Relaxed structures from a DFT study of these cases:
- I in place of one Ti atom in the top plane of the Si/Ti-terminated C54-TiSi2(131) surface; axes a < b < c
- I in place of one Ti atom 2.8 Å below the Si/Ti-terminated C54-TiSi2(131) surface; axes a < b < c
- I in place of one Ti atom 4.6 Å below the Si/Ti-terminated C54-TiSi2(131) surface; axes a < b < c

They can include metastable forms, forms that only their symmetry keeps from distorting, and reference structures, such as a clean host or a free molecule. Many lattices were held, and may come from another functional. Learned potentials proposed many of the starting structures, and made any amorphous part.

A slab (1 I, 40 Si and 19 Ti atoms), relaxed in rev-vdW-DF2 with the first 18 atoms held:
60
Lattice="8.3057 0 0 -4.139 8.8658 0 0 0 23.3" pbc="T T F"
Si -1.577 3.965 5.5
Si 1.216 3.954 5.54
Ti 3.972 3.96 5.52
Ti -2.25 8.393 5.52
Si 0.507 8.398 5.5
Si 3.299 8.387 5.54
Si 0.493 1.588 6.075
Si 3.285 1.577 6.115
Ti 6.042 1.582 6.095
Ti -0.18 6.015 6.095
Si 2.576 6.021 6.075
Si 5.368 6.01 6.115
Ti -0.194 3.316 7.821
Si 2.562 3.321 7.801
Si 5.355 3.31 7.841
Si -0.868 7.743 7.841
Ti 1.889 7.749 7.821
Si 4.646 7.754 7.801
Si 4.609 0.956 8.328
Si -1.609 5.388 8.32
Ti 1.865 0.938 8.366
Si 7.422 0.933 8.383
Si 1.198 5.365 8.385
Ti 3.949 5.374 8.374
Si 1.173 2.657 10.125
Ti 3.959 2.673 10.115
Si 6.715 2.669 10.083
Ti -2.267 7.104 10.1
Si 0.487 7.103 10.089
Si 3.26 7.091 10.138
Si 0.45 0.285 10.669
Si 3.272 0.289 10.709
Ti 6.01 0.296 10.69
Ti -0.202 4.727 10.696
Si 2.542 4.723 10.668
Si 5.347 4.728 10.693
Ti -0.215 2.01 12.424
Si 2.539 2.037 12.382
Si 5.339 2.013 12.442
Ti 1.852 6.45 12.428
Si 4.629 6.473 12.395
Si -0.882 6.451 12.45
Ti 3.935 4.095 12.937
Ti -2.304 8.532 12.931
Si -1.629 4.063 12.991
Si 0.418 8.521 12.985
Si 1.213 4.047 13.066
Si 3.289 8.499 13.08
Si 6.573 1.469 14.586
Si 0.395 5.908 14.585
Si 1.175 1.404 14.712
Ti 3.911 1.463 14.685
Ti -2.25 5.849 14.675
Si 3.27 5.92 14.672
Si 2.555 3.613 15.217
Si 5.203 3.579 15.296
Si -3.55 7.956 15.276
Si -1.013 8.016 15.319
Ti -0.229 3.465 15.365
I -0.169 3.361 17.966

A slab (1 I, 40 Si and 19 Ti atoms), relaxed in rev-vdW-DF2 with the first 18 atoms held:
60
Lattice="8.3057 0 0 -4.139 8.8658 0 0 0 23.3" pbc="T T F"
Si -1.577 3.965 5.5
Si 1.216 3.954 5.54
Ti 3.972 3.96 5.52
Ti -2.25 8.393 5.52
Si 0.507 8.398 5.5
Si 3.299 8.387 5.54
Si 0.493 1.588 6.075
Si 3.285 1.577 6.115
Ti 6.042 1.582 6.095
Ti -0.18 6.015 6.095
Si 2.576 6.021 6.075
Si 5.368 6.01 6.115
Ti -0.194 3.316 7.821
Si 2.562 3.321 7.801
Si 5.355 3.31 7.841
Si -0.868 7.743 7.841
Ti 1.889 7.749 7.821
Si 4.646 7.754 7.801
Si 4.609 0.957 8.323
Si -1.613 5.387 8.326
Ti 1.865 0.939 8.36
Si 7.419 0.934 8.379
Si 1.199 5.364 8.384
Ti 3.95 5.375 8.374
Si 1.191 2.656 10.128
Ti 3.964 2.672 10.116
Si 6.712 2.665 10.083
Ti -2.27 7.1 10.11
Si 0.485 7.104 10.083
Si 3.255 7.093 10.137
Si 0.445 0.291 10.64
Si 3.274 0.29 10.696
Ti 6.011 0.295 10.694
Ti -0.198 4.724 10.708
Si 2.559 4.723 10.68
Si 5.344 4.723 10.705
Ti -0.183 2.007 12.403
Si 2.563 2.03 12.394
Si 5.335 2.005 12.444
Ti 1.829 6.456 12.411
Si 4.606 6.456 12.395
Si -0.89 6.455 12.467
Ti -2.334 8.532 12.872
Si -1.607 4.048 12.987
Ti 3.947 4.084 13.013
Si 0.418 8.531 12.986
Si 1.229 4.05 13.07
Si 3.256 8.499 13.075
Si 6.62 1.458 14.642
Si 0.404 5.888 14.602
Si 3.185 5.926 14.645
Si 1.224 1.372 14.711
Ti -2.27 5.837 14.67
Ti 3.952 1.411 14.765
Ti -0.2 3.451 15.249
Si 2.507 3.534 15.245
Si -3.641 7.944 15.187
Si -1.156 8.013 15.244
Si 5.375 3.508 15.286
I 5.579 0.366 16.999

A slab (1 I, 40 Si and 19 Ti atoms), relaxed in rev-vdW-DF2 with the first 18 atoms held:
60
Lattice="8.3057 0 0 -4.139 8.8658 0 0 0 23.3" pbc="T T F"
Si -1.577 3.965 5.5
Si 1.216 3.954 5.54
Ti 3.972 3.96 5.52
Ti -2.25 8.393 5.52
Si 0.507 8.398 5.5
Si 3.299 8.387 5.54
Si 0.493 1.588 6.075
Si 3.285 1.577 6.115
Ti 6.042 1.582 6.095
Ti -0.18 6.015 6.095
Si 2.576 6.021 6.075
Si 5.368 6.01 6.115
Ti -0.194 3.316 7.821
Si 2.562 3.321 7.801
Si 5.355 3.31 7.841
Si -0.868 7.743 7.841
Ti 1.889 7.749 7.821
Si 4.646 7.754 7.801
Si 4.607 0.956 8.319
Si -1.608 5.39 8.327
Ti 1.862 0.941 8.367
Si 7.422 0.932 8.384
Si 1.202 5.365 8.379
Ti 3.947 5.375 8.367
Si 1.179 2.654 10.131
Ti 3.969 2.67 10.117
Si 6.713 2.663 10.094
Ti -2.273 7.101 10.115
Si 0.485 7.088 10.089
Si 3.274 7.087 10.149
Si 2.546 4.731 10.649
Si 0.446 0.303 10.664
Si 3.258 0.295 10.667
Ti 6.003 0.286 10.662
Ti -0.208 4.715 10.703
Si 5.355 4.724 10.708
Si 2.574 2.025 12.402
Ti 1.847 6.448 12.428
Si -0.87 6.473 12.419
Si 4.629 6.463 12.438
Ti -0.211 2.019 12.463
Si 5.385 1.992 12.471
Ti 3.935 4.078 12.889
Si 0.454 8.518 12.917
Ti -2.297 8.551 12.922
Si -1.625 4.163 13
Si 3.278 8.484 13.034
Si 1.251 4.024 13.058
Si 0.293 5.768 14.573
Ti 3.958 1.335 14.671
Si 6.634 1.306 14.721
Si 1.207 1.378 14.725
Si 3.207 5.805 14.658
Si 5.393 3.478 14.991
Si -3.469 7.795 15.204
Si -1.042 7.831 15.228
Ti 1.726 7.797 15.189
Si 2.733 3.484 15.273
Ti -0.239 3.379 15.379
I -0.331 3.559 17.967

A slab (1 I, 40 Si and 19 Ti atoms), relaxed in rev-vdW-DF2 with the first 18 atoms held:
60
Lattice="8.3057 0 0 -4.139 8.8658 0 0 0 23.3" pbc="T T F"
Si -1.577 3.965 5.5
Si 1.216 3.954 5.54
Ti 3.972 3.96 5.52
Ti -2.25 8.393 5.52
Si 0.507 8.398 5.5
Si 3.299 8.387 5.54
Si 0.493 1.588 6.075
Si 3.285 1.577 6.115
Ti 6.042 1.582 6.095
Ti -0.18 6.015 6.095
Si 2.576 6.021 6.075
Si 5.368 6.01 6.115
Ti -0.194 3.316 7.821
Si 2.562 3.321 7.801
Si 5.355 3.31 7.841
Si -0.868 7.743 7.841
Ti 1.889 7.749 7.821
Si 4.646 7.754 7.801
Si 4.606 0.959 8.317
Si -1.609 5.389 8.33
Ti 1.859 0.94 8.358
Si 7.42 0.933 8.383
Si 1.204 5.365 8.379
Ti 3.948 5.374 8.367
Si 1.187 2.654 10.129
Ti 3.973 2.671 10.123
Si 6.712 2.67 10.102
Ti -2.279 7.1 10.107
Si 0.482 7.095 10.079
Si 3.276 7.089 10.151
Si 0.448 0.307 10.657
Si 3.251 0.298 10.66
Ti 6.004 0.293 10.666
Ti -0.202 4.716 10.704
Si 2.555 4.73 10.653
Si 5.351 4.725 10.722
Si 2.576 2.025 12.389
Si -0.888 6.488 12.383
Ti 1.838 6.452 12.41
Si 4.62 6.457 12.437
Ti -0.205 2.012 12.46
Si 5.379 2.002 12.466
Ti 3.932 4.078 12.945
Si 0.447 8.524 12.915
Ti -2.302 8.55 12.912
Si 3.274 8.474 13.016
Si 1.271 4.017 13.054
Si -1.584 4.175 13.055
Si 0.283 5.786 14.508
Ti 3.948 1.328 14.668
Si 6.664 1.293 14.746
Si 1.221 1.356 14.726
Si 3.167 5.791 14.652
Si 5.415 3.379 14.951
Si -3.486 7.8 15.195
Si -1.056 7.843 15.226
Ti 1.716 7.79 15.175
Ti -0.207 3.392 15.274
Si 2.572 3.413 15.296
I -1.875 4.342 17.314

A slab (1 I, 40 Si and 19 Ti atoms), relaxed in rev-vdW-DF2 with the first 18 atoms held:
60
Lattice="8.3057 0 0 -4.139 8.8658 0 0 0 23.3" pbc="T T F"
Si -1.577 3.965 5.5
Si 1.216 3.954 5.54
Ti 3.972 3.96 5.52
Ti -2.25 8.393 5.52
Si 0.507 8.398 5.5
Si 3.299 8.387 5.54
Si 0.493 1.588 6.075
Si 3.285 1.577 6.115
Ti 6.042 1.582 6.095
Ti -0.18 6.015 6.095
Si 2.576 6.021 6.075
Si 5.368 6.01 6.115
Ti -0.194 3.316 7.821
Si 2.562 3.321 7.801
Si 5.355 3.31 7.841
Si -0.868 7.743 7.841
Ti 1.889 7.749 7.821
Si 4.646 7.754 7.801
Si 4.61 0.95 8.323
Si -1.611 5.398 8.318
Ti 1.863 0.935 8.36
Si 7.427 0.93 8.38
Si 1.205 5.365 8.393
Ti 3.948 5.376 8.373
Si 1.202 2.638 10.136
Ti 3.956 2.656 10.115
Si 6.713 2.677 10.084
Ti -2.296 7.11 10.107
Si 0.484 7.114 10.062
Si 3.258 7.114 10.069
Si 5.318 4.717 10.638
Si 0.445 0.276 10.744
Si 3.269 0.276 10.679
Ti 5.996 0.336 10.714
Ti -0.204 4.713 10.669
Si 2.517 4.724 10.671
Ti -0.231 2.072 12.42
Si 2.576 2.074 12.361
Si 5.023 6.398 12.425
Si -0.794 6.493 12.372
Si 5.393 2.148 12.505
Si 0.395 8.763 12.921
Si 1.236 3.995 13.017
Si -1.536 4.192 12.99
Ti 3.912 4.197 13.053
Ti -2.159 8.533 13.096
I 2.222 6.63 13.204
Si 3.709 8.752 13.59
Si 1.281 1.578 14.72
Ti 3.927 1.575 14.704
Si 6.544 1.568 14.777
Ti -2.075 5.903 14.776
Ti -0.241 3.61 15.228
Si 2.432 3.742 15.298
Si 5.265 3.667 15.349
Si -0.68 8.034 15.352
Ti 2.058 7.965 15.53
Si 3.744 5.733 15.591
Si -3.516 7.944 15.621
Si 0.393 5.993 15.826

A slab (1 I, 40 Si and 19 Ti atoms), relaxed in rev-vdW-DF2 with the first 18 atoms held:
60
Lattice="8.3057 0 0 -4.139 8.8658 0 0 0 23.3" pbc="T T F"
Si -1.577 3.965 5.5
Si 1.216 3.954 5.54
Ti 3.972 3.96 5.52
Ti -2.25 8.393 5.52
Si 0.507 8.398 5.5
Si 3.299 8.387 5.54
Si 0.493 1.588 6.075
Si 3.285 1.577 6.115
Ti 6.042 1.582 6.095
Ti -0.18 6.015 6.095
Si 2.576 6.021 6.075
Si 5.368 6.01 6.115
Ti -0.194 3.316 7.821
Si 2.562 3.321 7.801
Si 5.355 3.31 7.841
Si -0.868 7.743 7.841
Ti 1.889 7.749 7.821
Si 4.646 7.754 7.801
Si 4.608 0.954 8.321
Si -1.609 5.393 8.317
Ti 1.853 0.935 8.353
Si 7.422 0.929 8.377
Si 1.217 5.359 8.395
Ti 3.955 5.374 8.376
Si 1.216 2.649 10.124
Ti 3.968 2.664 10.127
Si 6.726 2.668 10.094
Ti -2.3 7.108 10.097
Si 0.483 7.1 10.052
Si 3.268 7.098 10.096
Si 3.26 0.27 10.626
Si 0.438 0.287 10.74
Ti 5.987 0.322 10.711
Ti -0.197 4.707 10.664
Si 5.354 4.714 10.652
Si 2.534 4.758 10.734
Si 2.552 2.064 12.345
Si -0.929 6.46 12.346
Ti -0.196 2.072 12.445
Si 4.851 6.425 12.387
Si 5.458 2.126 12.52
Si 0.243 8.862 12.83
Si 1.274 4.052 12.933
Ti 3.958 4.137 13.037
Si -1.527 4.178 12.993
Ti -2.206 8.515 13.075
I 1.969 6.911 13.245
Si 3.735 8.791 13.73
Si 1.305 1.619 14.708
Ti 3.912 1.612 14.716
Ti -2.086 5.914 14.748
Si 6.535 1.589 14.864
Ti -0.243 3.646 15.222
Si 2.367 3.873 15.176
Si 5.275 3.689 15.389
Si -0.778 8.091 15.415
Si 3.757 5.755 15.489
Si -3.508 7.935 15.726
Ti 2.072 7.999 15.67
Si 0.336 6.051 15.899

A slab (1 I, 40 Si and 19 Ti atoms), relaxed in rev-vdW-DF2 with the first 18 atoms held:
60
Lattice="8.3057 0 0 -4.139 8.8658 0 0 0 23.3" pbc="T T F"
Si -1.577 3.965 5.5
Si 1.216 3.954 5.54
Ti 3.972 3.96 5.52
Ti -2.25 8.393 5.52
Si 0.507 8.398 5.5
Si 3.299 8.387 5.54
Si 0.493 1.588 6.075
Si 3.285 1.577 6.115
Ti 6.042 1.582 6.095
Ti -0.18 6.015 6.095
Si 2.576 6.021 6.075
Si 5.368 6.01 6.115
Ti -0.194 3.316 7.821
Si 2.562 3.321 7.801
Si 5.355 3.31 7.841
Si -0.868 7.743 7.841
Ti 1.889 7.749 7.821
Si 4.646 7.754 7.801
Ti 1.863 0.934 8.334
Si 4.602 0.952 8.321
Si -1.61 5.397 8.318
Si 7.426 0.93 8.369
Si 1.203 5.368 8.383
Ti 3.944 5.379 8.381
Si 1.216 2.641 10.122
Ti 3.955 2.666 10.119
Si 6.721 2.668 10.093
Ti -2.29 7.1 10.115
Si 0.487 7.098 10.098
Si 3.258 7.118 10.14
Si 0.471 0.307 10.643
Ti -0.209 4.704 10.65
Si 3.286 0.272 10.69
Ti 6.006 0.322 10.661
Si 2.494 4.746 10.672
Si 5.342 4.713 10.679
Ti -0.192 1.993 12.444
Si 2.551 2.042 12.371
Si -0.832 6.432 12.406
Si 4.76 6.418 12.404
Si 5.379 2.036 12.463
Si 3.182 8.437 12.924
Ti -2.251 8.481 12.942
Si 0.537 8.487 12.906
Si -1.558 4.122 12.958
Si 1.195 4.073 12.959
Ti 3.963 4.096 12.999
Si 2.428 6.054 13.476
Ti 3.963 1.415 14.637
Si 6.647 1.35 14.745
Si 1.245 1.39 14.702
Ti -2.176 5.876 14.76
Ti -0.183 3.479 15.123
Ti 1.774 7.757 15.126
Si 5.332 3.505 15.208
Si 4.448 7.889 15.174
Si 2.482 3.458 15.257
Si 3.662 5.588 15.491
Si -1.559 8.387 15.596
I 0.041 5.824 16.621

A slab (1 I, 40 Si and 19 Ti atoms), relaxed in rev-vdW-DF2 with the first 18 atoms held:
60
Lattice="8.3057 0 0 -4.139 8.8658 0 0 0 23.3" pbc="T T F"
Si -1.577 3.965 5.5
Si 1.216 3.954 5.54
Ti 3.972 3.96 5.52
Ti -2.25 8.393 5.52
Si 0.507 8.398 5.5
Si 3.299 8.387 5.54
Si 0.493 1.588 6.075
Si 3.285 1.577 6.115
Ti 6.042 1.582 6.095
Ti -0.18 6.015 6.095
Si 2.576 6.021 6.075
Si 5.368 6.01 6.115
Ti -0.194 3.316 7.821
Si 2.562 3.321 7.801
Si 5.355 3.31 7.841
Si -0.868 7.743 7.841
Ti 1.889 7.749 7.821
Si 4.646 7.754 7.801
Si 4.529 1.016 8.19
Si 7.494 0.957 8.204
Si 1.274 5.322 8.349
Si -1.63 5.372 8.325
Ti 1.868 0.946 8.401
Ti 3.972 5.346 8.366
Si 0.23 6.904 9.845
Si 1.163 2.686 10.114
Ti 3.968 2.714 10.118
Si 6.692 2.674 10.109
Ti -2.217 7.148 10.156
Si 3.659 6.728 10.362
I 1.959 8.588 10.697
Si 0.686 0.394 10.789
Si 3.168 0.406 10.766
Ti -0.2 4.695 10.755
Si 2.488 4.674 10.757
Si 5.429 4.713 10.777
Ti -0.165 2.078 12.547
Si 2.579 2.102 12.475
Si 5.388 2.116 12.465
Si -0.808 6.433 12.509
Ti 1.999 6.458 12.581
Si 4.744 6.515 12.555
Si -1.612 4.13 13.036
Ti 3.953 4.159 13.029
Ti -2.198 8.581 13.106
Si 1.224 4.106 13.151
Si 0.418 8.369 13.312
Si 3.52 8.499 13.469
Ti 3.966 1.467 14.671
Si 6.564 1.492 14.659
Ti -2.176 5.871 14.776
Si 1.275 1.445 14.884
Si 3.434 5.848 14.925
Si 0.456 5.907 14.853
Ti -0.26 3.474 15.294
Si 2.56 3.561 15.345
Si 5.225 3.6 15.356
Ti 1.921 7.909 15.392
Si -3.624 7.934 15.544
Si -0.874 8.013 15.468

A slab (1 I, 40 Si and 19 Ti atoms), relaxed in rev-vdW-DF2 with the first 18 atoms held:
60
Lattice="8.3057 0 0 -4.139 8.8658 0 0 0 23.3" pbc="T T F"
Si -1.577 3.965 5.5
Si 1.216 3.954 5.54
Ti 3.972 3.96 5.52
Ti -2.25 8.393 5.52
Si 0.507 8.398 5.5
Si 3.299 8.387 5.54
Si 0.493 1.588 6.075
Si 3.285 1.577 6.115
Ti 6.042 1.582 6.095
Ti -0.18 6.015 6.095
Si 2.576 6.021 6.075
Si 5.368 6.01 6.115
Ti -0.194 3.316 7.821
Si 2.562 3.321 7.801
Si 5.355 3.31 7.841
Si -0.868 7.743 7.841
Ti 1.889 7.749 7.821
Si 4.646 7.754 7.801
Si 4.537 0.969 8.203
Si 7.488 0.908 8.292
Si -1.602 5.412 8.342
Ti 1.865 0.953 8.37
Si 1.209 5.369 8.438
Ti 3.954 5.383 8.418
Si 6.706 3.01 9.866
Ti 3.935 2.72 10.096
Ti -2.259 7.089 10.148
Si 0.557 7.165 10.139
Si 1.182 2.699 10.171
Si 3.174 7.187 10.181
Si 0.524 0.289 10.709
Si 3.032 0.362 10.692
Si 2.565 4.779 10.739
Ti -0.177 4.784 10.782
Si 5.316 4.739 10.877
I 5.8 1.093 11.3
Si 4.6 6.548 12.434
Ti -0.094 2.097 12.486
Si 2.645 2.106 12.504
Si -0.921 6.461 12.506
Ti 1.879 6.508 12.533
Si -1.633 4.127 13.058
Ti -2.278 8.585 13.058
Si 1.216 4.157 13.174
Ti 3.95 4.172 13.161
Si 0.273 8.403 13.307
Si 3.469 8.516 13.392
Si 6.321 1.712 14.15
Ti -2.285 5.897 14.774
Si 3.275 5.976 14.831
Si 1.219 1.457 14.888
Ti 3.891 1.478 14.895
Si 0.397 5.973 14.878
Ti -0.314 3.471 15.331
Ti 1.827 8.117 15.31
Si 2.423 3.606 15.37
Si 5.231 3.599 15.508
Si -3.717 8.028 15.508
Si -1.016 8.011 15.499
Si 6.412 1.686 16.496
